Relaxed crystal structures

IrB (F-43m), relaxed in HSE06+D3:
{"group": "F-43m", "cell": {"a": 4.63}, "sites": [["B", "4a", 0, 0, 0], ["Ir", "4c", 0.25, 0.25, 0.25]]}

RuSi (F-43m), relaxed in HSE06+D3:
{"group": "F-43m", "cell": {"a": 5.174}, "sites": [["Si", "4a", 0, 0, 0], ["Ru", "4c", 0.25, 0.25, 0.25]]}

HfSi (F-43m), relaxed in HSE06+D3:
{"group": "F-43m", "cell": {"a": 5.996}, "sites": [["Si", "4a", 0, 0, 0], ["Hf", "4c", 0.25, 0.25, 0.25]]}

ScSb (F-43m), relaxed in HSE06+D3:
{"group": "F-43m", "cell": {"a": 6.481}, "sites": [["Sc", "4a", 0, 0, 0], ["Sb", "4c", 0.25, 0.25, 0.25]]}

TcP (F-43m), relaxed in HSE06+D3:
{"group": "F-43m", "cell": {"a": 5.122}, "sites": [["P", "4a", 0, 0, 0], ["Tc", "4c", 0.25, 0.25, 0.25]]}
